Relaxed structures: ZnInGaTe2S2

In ZnInGaTe2S2, every Zn atom was replaced by Mg, Ca or Cd. Each began in the structure of ZnInGaTe2S2, and the atoms and the lattice relaxed within its symmetry.

ZnInGaTe2S2 (P1), relaxed in r2SCAN:
7
Lattice="-2.741 2.7682 5.8488 2.8015 -3.0326 6.0093 2.7505 3.0422 -5.9793" pbc="T T T"
Te 1.586 1.332 -1.6
S 1.325 4.31 1.252
In 2.63 -0.07 2.979
S 1.3 1.347 4.573
Zn 2.81 2.632 5.841
Ga 0.022 0.006 5.96
Te 1.582 -1.418 7.541

MgInGaTe2S2 (P1), relaxed in PBEsol:
7
Lattice="-2.7596 2.8235 5.7359 2.8648 -3.0679 5.9015 2.7912 3.0993 -5.8511" pbc="T T T"
Te 1.685 1.424 -1.619
S 1.409 4.347 1.322
In 2.702 -0.058 2.926
S 1.279 1.355 4.427
Mg 2.892 2.667 5.736
Ga 0.041 0.016 5.851
Te 1.588 -1.354 7.469

CaInGaTe2S2 (P1), unstable to distortion according to a learned potential, relaxed in PBEsol:
7
Lattice="-3.1608 3.2977 4.3138 3.5181 -3.4374 4.4505 3.2114 3.4881 -4.2999" pbc="T T T"
Te 1.976 1.909 -1.287
In 3.314 -0.057 2.235
S 1.593 1.467 3.179
Ga 0.179 0.147 4.377
Ca 3.554 2.998 4.456
S -1.237 1.435 5.6
Te 1.748 -1.421 5.781

CdInGaTe2S2 (P1), relaxed in PBEsol:
7
Lattice="-2.775 2.8275 5.7502 2.8828 -3.0765 5.9195 2.7989 3.1005 -5.8679" pbc="T T T"
Te 1.715 1.421 -1.646
S 1.421 4.31 1.346
In 2.715 -0.078 2.937
S 1.261 1.33 4.415
Cd 2.903 2.731 5.747
Ga 0.044 0.009 5.869
Te 1.583 -1.344 7.516

CdInGaTe2S2 (P1), held on the lattice of ZnInGaTe2S2, relaxed in r2SCAN:
7
Lattice="-2.7412 2.7683 5.8485 2.8016 -3.0324 6.0087 2.7506 3.0419 -5.9787" pbc="T T T"
Te 1.687 1.391 -1.673
S 1.369 4.197 1.351
In 2.631 -0.08 2.977
S 1.186 1.298 4.472
Cd 2.813 2.663 5.821
Ga 0.029 -0.002 5.968
Te 1.539 -1.328 7.627

CdInGaTe2S2 (P1), held on the lattice of ZnInGaTe2S2, relaxed in PBEsol:
7
Lattice="-2.7039 2.7381 5.7791 2.7628 -3.0032 5.9389 2.7132 3.0126 -5.9096" pbc="T T T"
Te 1.696 1.34 -1.679
S 1.303 4.127 1.362
In 2.599 -0.077 2.941
S 1.136 1.324 4.393
Cd 2.775 2.631 5.748
Ga 0.026 -0.005 5.902
Te 1.564 -1.292 7.561
